Relaxed structures: Pnma BaCu2S2(101) on I4/mmm Pr2O2Te(101)

1 cell of BaCu2S2(101) on 2 of Pr2O2Te(101), with [010] along [010]; the film is strained by +1.9% and −1.6% in the plane and +0.0% along its normal. The learned potential PET-MAD placed the film on the substrate, for up to three pairs of terminations. DFT then relaxed up to 6 Å on each side of the interface, with the rest of the substrate held and the rest of the film rigid, and the same atoms of each slab alone.

The interface (16 Ba, 32 Cu, 20 O, 20 Pr, 32 S and 10 Te atoms), relaxed in r2SCAN+rVV10:
130
Lattice="4.0784 0 0 0 13.5953 0 0 0 60.48" pbc="T T F"
Pr 0 0.41 6.907
Pr 2.039 7.208 6.907
O 2.039 1.417 7.045
O 0 8.215 7.045
Te 0.001 4.768 7.975
Te 2.04 11.566 7.975
O 0.001 1.121 9.018
O 2.04 7.918 9.018
Pr 2.039 2.297 9.279
Pr 0 9.095 9.279
Pr 2.039 6.18 10.657
Pr 0 12.978 10.657
O 2.039 0.57 10.961
O 0 7.368 10.961
Te 0 3.67 11.957
Te 2.039 10.468 11.957
O 2.039 6.763 12.929
O 0 13.561 12.929
Pr 2.039 1.093 13.284
Pr 0 7.89 13.284
Pr 2.039 5.025 14.52
Pr 0 11.822 14.52
O 0 6.152 14.875
O 2.039 12.949 14.875
Te 0 2.447 15.847
Te 2.039 9.245 15.847
O 2.039 5.54 16.82
O 0 12.338 16.82
Pr 0 6.667 17.174
Pr 2.039 13.464 17.174
Pr 2.039 3.801 18.411
Pr 0 10.599 18.411
O 0 4.928 18.765
O 2.039 11.726 18.765
Te 0 1.224 19.738
Te 2.039 8.021 19.738
O 0.004 11.132 20.704
O 2.021 4.282 20.753
Pr 2.042 12.28 21.021
Pr 4.059 5.467 21.067
Pr 0.019 9.336 22.293
Pr 1.993 2.686 22.468
O 2.054 10.51 22.573
O 4.036 3.79 22.792
Te 2.037 6.829 23.544
Te 3.952 0.063 23.653
O 0.04 9.96 24.55
Pr 2.092 10.971 24.776
O 1.965 3.353 24.878
Pr 4.005 4.624 24.962
Ba 1.931 1.223 26.328
S 0.591 12.125 27.076
S 1.198 6.056 27.381
Cu 1.908 4.026 27.902
Cu 2.611 11.795 27.976
S 3.822 2.92 28.182
Cu 3.256 6.088 28.433
Ba 1.152 8.75 28.788
Cu 0.624 12.421 29.39
Cu 3.419 1.203 29.651
S 3.228 10.671 29.829
S 1.398 0.609 30.476
S 3.185 6.915 30.642
Ba 1.121 4.274 31.082
Cu 3.143 9.09 31.562
Cu 1.102 7.483 31.977
Ba 3.167 12.293 32.332
Cu 1.123 1.414 32.599
S 1.125 9.757 32.73
S 3.165 2.728 33.005
S 1.128 5.995 33.802
Cu 3.168 4.849 33.981
S 1.129 13.42 34.38
Ba 3.167 8.125 34.722
Cu 1.128 10.909 34.772
Cu 3.169 13.443 35.548
Ba 1.131 2.628 35.596
S 3.168 10.93 35.936
Cu 1.131 5.906 36.34
S 3.168 4.762 36.515
S 1.129 8.029 37.312
S 3.169 0.995 37.584
Cu 3.166 9.333 37.717
Ba 1.128 12.056 37.992
Cu 3.164 3.233 38.327
Cu 1.128 1.508 38.849
Ba 3.167 6.282 39.194
Cu 1.123 8.998 39.461
S 1.125 3.746 39.592
S 3.165 10.311 39.867
S 1.128 13.579 40.664
Cu 3.168 12.432 40.843
S 1.129 7.408 41.241
Ba 3.167 2.114 41.584
Cu 1.128 4.897 41.634
Cu 3.169 7.431 42.41
Ba 1.131 10.211 42.458
S 3.168 4.918 42.797
Cu 1.131 13.49 43.202
S 3.168 12.345 43.377
S 1.129 2.017 44.174
S 3.169 8.579 44.446
Cu 3.166 3.321 44.579
Ba 1.128 6.044 44.854
Cu 3.164 10.817 45.189
Cu 1.128 9.092 45.711
Ba 3.167 0.27 46.056
Cu 1.123 2.987 46.323
S 1.125 11.329 46.454
S 3.165 4.3 46.728
S 1.128 7.567 47.526
Cu 3.168 6.421 47.705
S 1.129 1.397 48.103
Ba 3.167 9.697 48.446
Cu 1.128 12.481 48.495
Cu 3.169 1.405 49.327
Ba 1.129 4.239 49.26
S 3.168 12.522 49.672
Cu 1.129 7.463 50.035
S 3.169 6.346 50.165
S 1.129 9.522 51.018
Cu 3.17 10.927 51.346
S 3.167 2.496 51.432
Ba 1.127 0.049 51.794
Cu 3.158 4.903 52.041
Cu 1.119 3.417 52.253
Ba 3.168 7.852 52.855
Cu 1.129 10.77 53.026
S 1.125 5.464 53.182
S 3.17 11.605 53.557

The strained slab of Pnma BaCu2S2(101) alone (16 Ba, 32 Cu and 32 S atoms), relaxed in r2SCAN+rVV10:
80
Lattice="4.0784 0 0 0 13.5953 0 0 0 40.32" pbc="T T F"
S 1.109 6.023 6.936
S 1.108 11.973 6.858
Cu 3.147 11.198 7.417
Cu 3.148 5.69 7.707
Ba 3.148 0.586 7.796
Cu 1.108 4.084 8.051
Ba 1.109 8.482 8.704
S 3.147 3.325 8.938
Cu 1.109 11.91 9.294
S 3.148 10.67 9.666
S 1.109 0.452 10.328
S 3.148 7.008 10.679
Cu 3.146 1.796 10.77
Ba 1.108 4.524 11.068
Cu 3.149 9.167 11.468
Cu 1.112 7.569 11.945
Ba 3.15 12.32 12.252
Cu 1.105 1.442 12.519
S 1.107 9.784 12.65
S 3.148 2.755 12.924
S 1.11 6.023 13.722
Cu 3.151 4.876 13.901
S 1.111 13.447 14.299
Ba 3.149 8.153 14.642
Cu 1.111 10.936 14.691
Ba 1.113 2.655 15.516
Cu 3.152 13.47 15.467
S 3.15 10.957 15.855
Cu 1.113 5.933 16.259
S 3.151 4.789 16.435
S 1.112 8.056 17.232
S 3.152 1.022 17.503
Cu 3.148 9.36 17.637
Ba 1.11 12.083 17.912
Cu 3.146 3.26 18.247
Cu 1.11 1.536 18.768
Ba 3.15 6.309 19.113
Cu 1.105 9.025 19.381
S 1.107 3.773 19.512
S 3.148 10.338 19.786
S 1.11 0.011 20.584
Cu 3.151 12.46 20.762
S 1.111 7.435 21.161
Ba 3.149 2.141 21.504
Cu 1.111 4.924 21.553
Cu 3.152 7.458 22.329
Ba 1.113 10.239 22.378
S 3.15 4.946 22.717
Cu 1.113 13.517 23.121
S 3.151 12.373 23.296
S 1.112 2.044 24.094
S 3.152 8.606 24.365
Cu 3.148 3.349 24.499
Ba 1.11 6.072 24.774
Cu 3.146 10.844 25.108
Cu 1.11 9.12 25.63
Ba 3.15 0.297 25.975
Cu 1.105 3.014 26.242
S 1.107 11.357 26.373
S 3.148 4.327 26.648
S 1.11 7.595 27.446
Cu 3.151 6.448 27.624
S 1.111 1.424 28.023
Ba 3.149 9.725 28.365
Cu 1.111 12.508 28.415
Cu 3.152 1.432 29.247
Ba 1.112 4.266 29.179
S 3.151 12.55 29.591
Cu 1.112 7.49 29.954
S 3.151 6.373 30.085
S 1.112 9.55 30.937
Cu 3.152 10.955 31.266
S 3.15 2.523 31.351
Ba 1.109 0.076 31.714
Cu 3.14 4.93 31.96
Cu 1.102 3.444 32.173
Ba 3.15 7.879 32.775
Cu 1.111 10.797 32.946
S 1.107 5.492 33.102
S 3.152 11.632 33.476

The interface (16 Ba, 32 Cu, 20 O, 20 Pr, 32 S and 10 Te atoms), relaxed in r2SCAN+rVV10:
130
Lattice="4.0784 0 0 0 13.5953 0 0 0 60.48" pbc="T T F"
Pr 0 0.41 6.908
Pr 2.039 7.208 6.908
O 2.039 1.417 7.046
O 0 8.215 7.046
Te 0.001 4.768 7.976
Te 2.04 11.566 7.976
O 0.001 1.121 9.019
O 2.04 7.918 9.019
Pr 2.039 2.297 9.28
Pr 0 9.095 9.28
Pr 2.039 6.18 10.657
Pr 0 12.978 10.657
O 2.039 0.57 10.962
O 0 7.368 10.962
Te 0 3.67 11.958
Te 2.039 10.468 11.958
O 2.039 6.763 12.93
O 0 13.561 12.93
Pr 2.039 1.093 13.285
Pr 0 7.89 13.285
Pr 2.039 5.025 14.521
Pr 0 11.822 14.521
O 0 6.152 14.876
O 2.039 12.949 14.876
Te 0 2.447 15.848
Te 2.039 9.245 15.848
O 2.039 5.54 16.821
O 0 12.338 16.821
Pr 0 6.667 17.175
Pr 2.039 13.464 17.175
Pr 2.039 3.801 18.412
Pr 0 10.599 18.412
O 0 4.928 18.766
O 2.039 11.726 18.766
Te 0 1.224 19.739
Te 2.039 8.021 19.739
O 2.04 4.31 20.739
O 4.075 11.094 20.719
Pr 2.035 12.28 21.031
Pr 0 5.452 21.056
Pr 2.041 2.577 22.402
Pr 4.071 9.42 22.379
O 0.001 3.746 22.702
O 2.031 10.549 22.678
Te 4.073 0.04 23.504
Te 2.023 6.844 23.668
O 2.044 3.195 24.679
O 4.073 10.043 24.725
Pr 2.025 11.391 24.796
Pr 0.006 4.213 24.934
Ba 0.014 8.079 26.359
S 0.068 12.287 27.05
S 2.098 5.543 27.165
Cu 2.789 10.774 27.799
Cu 2.136 3.59 28.281
Cu 0.082 5.183 28.415
Ba 2.167 0.309 28.793
S 1.808 9.198 28.818
S 0.092 2.719 29.111
Cu 0.665 11.138 29.099
Cu 2.079 6.94 29.256
S 0.034 6.49 30.303
S 0.109 12.488 30.819
Cu 0.072 1.463 31.203
Ba 2.095 4.349 31.293
Ba 0.027 9.476 31.772
Cu 2.126 12.392 31.967
S 2.106 1.359 32.351
Cu 0.068 6.382 32.755
S 2.106 7.527 32.931
S 0.067 4.26 33.728
S 2.107 11.293 33.999
Cu 2.104 2.955 34.133
Ba 0.066 0.233 34.408
Cu 2.102 9.055 34.743
Cu 0.066 10.78 35.264
Ba 2.105 6.007 35.609
Cu 0.061 3.29 35.877
S 0.063 8.543 36.008
S 2.103 1.977 36.282
S 0.066 12.305 37.08
Cu 2.106 13.451 37.258
S 0.067 4.88 37.657
Cu 0.066 7.391 38.049
Ba 2.105 10.175 38
Cu 2.107 4.858 38.825
Ba 0.069 2.077 38.873
S 2.106 7.37 39.213
Cu 0.068 12.394 39.617
S 2.106 13.539 39.792
S 0.067 10.271 40.59
S 2.107 3.71 40.861
Cu 2.104 8.967 40.995
Ba 0.066 6.244 41.27
Cu 2.102 1.472 41.604
Cu 0.066 3.196 42.126
Ba 2.105 12.018 42.471
Cu 0.061 9.302 42.738
S 0.063 0.959 42.87
S 2.103 7.989 43.144
S 0.066 4.721 43.942
Cu 2.106 5.868 44.12
S 0.067 10.892 44.519
Ba 2.105 2.591 44.862
Cu 0.066 13.403 44.911
Ba 0.069 8.089 45.735
Cu 2.107 10.869 45.687
S 2.106 13.382 46.075
Cu 0.068 4.81 46.479
S 2.106 5.955 46.654
S 0.067 2.688 47.452
S 2.107 9.721 47.723
Cu 2.104 1.383 47.856
Ba 0.066 12.256 48.132
Cu 2.094 7.494 48.45
Cu 0.056 9.112 48.907
Ba 2.103 4.469 49.318
Cu 0.058 1.728 49.598
S 0.068 6.941 49.764
S 2.104 0.359 50.011
S 0.068 10.641 50.705
Cu 2.105 11.841 51.042
S 0.061 3.215 51.4
Ba 2.106 8.528 51.706
Cu 0.076 5.867 52.039
Cu 2.095 3.844 52.293
Ba 0.062 0.484 52.524
Cu 0.052 11.09 52.971
S 2.116 5.914 53.081
S 2.096 11.906 53.53

The strained slab of Pnma BaCu2S2(101) alone (16 Ba, 32 Cu and 32 S atoms), relaxed in r2SCAN+rVV10:
80
Lattice="4.0784 0 0 0 13.5953 0 0 0 40.32" pbc="T T F"
S 0.055 11.471 6.804
S 2.095 5.399 7.212
Cu 2.093 10.73 7.385
Ba 0.057 7.795 7.547
Cu 2.094 3.361 8.152
Cu 0.055 4.808 8.326
Ba 2.095 13.579 8.58
S 0.056 2.428 8.954
Cu 0.053 10.874 9.035
S 2.096 9.447 9.382
S 0.057 6.285 10.228
Cu 2.096 7.396 10.376
S 0.057 12.454 10.717
Cu 0.056 1.301 11.046
Ba 2.097 4.165 11.122
Cu 2.096 12.489 11.903
Ba 0.057 9.634 11.968
S 2.096 1.334 12.293
Cu 0.058 6.358 12.697
S 2.096 7.502 12.872
S 0.057 4.235 13.67
S 2.097 11.269 13.941
Cu 2.094 2.931 14.075
Ba 0.056 0.208 14.35
Cu 2.092 9.031 14.684
Cu 0.056 10.755 15.206
Ba 2.095 5.982 15.551
Cu 0.051 3.266 15.818
S 0.053 8.518 15.95
S 2.093 1.952 16.224
S 0.056 12.28 17.022
Cu 2.096 13.427 17.2
S 0.057 4.856 17.599
Ba 2.095 10.15 17.942
Cu 0.056 7.367 17.991
Ba 0.059 2.052 18.815
Cu 2.097 4.833 18.767
S 2.096 7.345 19.155
Cu 0.058 12.369 19.559
S 2.096 13.514 19.734
S 0.057 10.247 20.532
S 2.097 3.685 20.803
Cu 2.094 8.942 20.936
Ba 0.056 6.219 21.212
Cu 2.092 1.447 21.546
Cu 0.056 3.171 22.068
Ba 2.095 11.994 22.413
Cu 0.051 9.277 22.68
S 0.053 0.934 22.811
S 2.093 7.964 23.086
S 0.056 4.696 23.884
Cu 2.096 5.843 24.062
S 0.057 10.867 24.461
Ba 2.095 2.566 24.803
Cu 0.056 13.378 24.853
Cu 2.097 10.844 25.629
Ba 0.059 8.064 25.677
S 2.096 13.357 26.017
Cu 0.058 4.785 26.421
S 2.096 5.93 26.596
S 0.057 2.663 27.394
S 2.097 9.697 27.665
Cu 2.094 1.359 27.798
Ba 0.056 12.231 28.073
Cu 2.084 7.47 28.392
Cu 0.046 9.087 28.849
Ba 2.093 4.444 29.26
Cu 0.048 1.703 29.54
S 0.058 6.916 29.706
S 2.094 0.334 29.952
S 0.058 10.616 30.647
Cu 2.095 11.816 30.984
S 0.051 3.19 31.342
Ba 2.095 8.503 31.647
Cu 0.066 5.843 31.98
Cu 2.085 3.819 32.235
Ba 0.052 0.46 32.466
Cu 0.042 11.065 32.913
S 2.107 5.889 33.023
S 2.086 11.882 33.472

The interface (16 Ba, 32 Cu, 20 O, 20 Pr, 32 S and 10 Te atoms), relaxed in r2SCAN+rVV10:
130
Lattice="4.0784 0 0 0 13.5953 0 0 0 61.44" pbc="T T F"
Pr 0 0.41 6.81
Pr 2.039 7.208 6.81
O 2.039 1.417 6.948
O 0 8.215 6.948
Te 0.001 4.768 7.879
Te 2.04 11.566 7.879
O 0.001 1.121 8.921
O 2.04 7.918 8.921
Pr 2.039 2.297 9.183
Pr 0 9.095 9.183
Pr 2.039 6.18 10.56
Pr 0 12.978 10.56
O 2.039 0.57 10.865
O 0 7.368 10.865
Te 0 3.67 11.86
Te 2.039 10.468 11.86
O 2.039 6.763 12.833
O 0 13.561 12.833
Pr 2.039 1.093 13.187
Pr 0 7.89 13.187
Pr 2.039 5.025 14.424
Pr 0 11.822 14.424
O 0 6.152 14.778
O 2.039 12.949 14.778
Te 0 2.447 15.751
Te 2.039 9.245 15.751
O 2.039 5.54 16.723
O 0 12.338 16.723
Pr 0 6.667 17.078
Pr 2.039 13.464 17.078
Pr 2.039 3.801 18.314
Pr 0 10.599 18.314
O 0 4.928 18.669
O 2.039 11.726 18.669
Te 0 1.224 19.641
Te 2.039 8.021 19.641
O 4.073 11.18 20.578
O 2.039 4.264 20.665
Pr 2.034 12.309 20.922
Pr 0 5.439 20.969
Pr 4.066 9.356 22.135
Pr 2.039 2.639 22.424
O 2.028 10.51 22.376
O 0 3.77 22.683
Te 2.034 6.865 23.495
Te 0.007 0.142 23.768
O 4.056 9.96 24.361
Pr 2.012 10.922 24.635
O 2.039 3.441 24.772
Pr 4.078 4.663 24.786
Ba 2.03 1.641 26.616
S 2.144 12.109 27.117
Cu 0.102 12.694 27.678
S 0.031 4.027 27.84
Cu 2.086 5.056 28.17
S 2.138 7.233 29.019
Cu 3.718 2.519 29.496
S 0.106 0.321 29.569
Cu 0.099 8.069 29.598
Ba 2.179 11.183 29.926
Cu 2.106 0.796 30.573
Ba 0.168 5.316 30.997
Cu 2.161 8.074 31.234
S 2.243 2.989 31.375
S 0.144 9.493 31.561
S 2.196 12.744 32.486
Cu 0.164 11.637 32.608
S 2.203 6.613 33.007
Ba 0.162 1.318 33.349
Cu 2.202 4.101 33.399
Cu 0.165 6.635 34.175
Ba 2.205 9.416 34.223
S 0.163 4.123 34.563
Cu 2.204 12.694 34.967
S 0.164 11.55 35.142
S 2.203 1.221 35.94
S 0.165 7.783 36.211
Cu 0.161 2.526 36.344
Ba 2.201 5.249 36.619
Cu 0.159 10.021 36.954
Cu 2.201 8.296 37.476
Ba 0.163 13.07 37.821
Cu 2.197 2.191 38.088
S 2.199 10.534 38.219
S 0.161 3.504 38.494
S 2.201 6.772 39.291
Cu 0.164 5.625 39.47
S 2.203 0.601 39.868
Ba 0.162 8.902 40.211
Cu 2.202 11.685 40.261
Cu 0.165 0.624 41.037
Ba 2.205 3.404 41.085
S 0.163 11.706 41.424
Cu 2.204 6.683 41.828
S 0.164 5.538 42.004
S 2.203 8.805 42.801
S 0.165 1.771 43.072
Cu 0.161 10.11 43.206
Ba 2.201 12.832 43.481
Cu 0.159 4.01 43.816
Cu 2.201 2.285 44.338
Ba 0.163 7.058 44.683
Cu 2.197 9.775 44.95
S 2.199 4.522 45.081
S 0.161 11.088 45.355
S 2.201 0.76 46.153
Cu 0.164 13.209 46.332
S 2.203 8.185 46.73
Ba 0.162 2.89 47.073
Cu 2.202 5.673 47.122
Cu 0.165 8.207 47.898
Ba 2.205 10.988 47.947
S 0.163 5.695 48.286
Cu 2.204 0.671 48.69
S 0.164 13.122 48.866
S 2.204 2.752 49.758
S 0.164 9.34 49.905
Cu 0.154 4.14 50.018
Ba 2.2 6.891 50.26
Cu 0.151 11.596 50.619
Cu 2.192 9.835 51.195
Ba 0.161 1.1 51.638
Cu 2.192 4.158 51.691
S 2.199 12.087 51.806
S 0.156 5.037 52.229
Cu 0.16 7.258 52.914
S 2.197 8.359 53.068
Ba 0.158 10.644 53.774
Cu 2.202 13.28 53.952
S 0.165 0.065 54.65

The strained slab of Pnma BaCu2S2(101) alone (16 Ba, 32 Cu and 32 S atoms), relaxed in r2SCAN+rVV10:
80
Lattice="4.0784 0 0 0 13.5953 0 0 0 43.2" pbc="T T F"
S 2.184 12.194 7.576
Cu 0.145 12.528 8.183
Ba 2.184 1.619 8.479
S 0.144 3.916 9.177
Cu 2.183 5.005 9.323
S 2.185 7.236 9.992
S 0.147 0.183 10.453
Cu 0.146 8.078 10.541
Ba 2.187 11.177 10.595
Cu 0.141 2.414 11.047
Cu 2.187 0.673 11.635
Ba 0.147 5.38 11.973
Cu 2.186 8.127 12.191
S 2.183 2.932 12.341
S 0.147 9.53 12.45
S 2.186 12.695 13.386
Cu 0.148 11.616 13.553
S 2.187 6.592 13.952
Ba 0.146 1.297 14.294
Cu 2.186 4.081 14.344
Cu 0.149 6.614 15.12
Ba 2.189 9.395 15.168
S 0.147 4.102 15.508
Cu 2.188 12.673 15.912
S 0.148 11.529 16.087
S 2.187 1.201 16.885
S 0.149 7.762 17.156
Cu 0.145 2.505 17.289
Ba 2.185 5.228 17.564
Cu 0.143 10 17.899
Cu 2.185 8.276 18.421
Ba 0.146 13.049 18.766
Cu 2.181 2.17 19.033
S 2.183 10.513 19.164
S 0.144 3.483 19.439
S 2.185 6.751 20.236
Cu 0.148 5.604 20.415
S 2.187 0.58 20.814
Ba 0.146 8.881 21.156
Cu 2.186 11.664 21.206
Cu 0.149 0.603 21.982
Ba 2.189 3.383 22.03
S 0.147 11.686 22.369
Cu 2.188 6.662 22.774
S 0.148 5.517 22.949
S 2.187 8.784 23.746
S 0.149 1.751 24.018
Cu 0.145 10.089 24.151
Ba 2.185 12.812 24.426
Cu 0.143 3.989 24.761
Cu 2.185 2.264 25.283
Ba 0.146 7.037 25.628
Cu 2.181 9.754 25.895
S 2.183 4.501 26.026
S 0.144 11.067 26.301
S 2.185 0.739 27.098
Cu 0.148 13.188 27.277
S 2.187 8.164 27.675
Ba 0.146 2.87 28.018
Cu 2.186 5.653 28.067
Cu 0.149 8.187 28.844
Ba 2.189 10.967 28.892
S 0.147 5.674 29.231
Cu 2.188 0.65 29.636
S 0.148 13.101 29.811
S 2.188 2.732 30.703
S 0.148 9.319 30.85
Cu 0.138 4.119 30.963
Ba 2.184 6.871 31.205
Cu 0.135 11.575 31.564
Cu 2.176 9.815 32.14
Ba 0.145 1.079 32.583
Cu 2.176 4.137 32.636
S 2.183 12.066 32.752
S 0.14 5.016 33.174
Cu 0.144 7.237 33.859
S 2.181 8.338 34.013
Ba 0.141 10.623 34.719
Cu 2.186 13.26 34.897
S 0.149 0.045 35.595
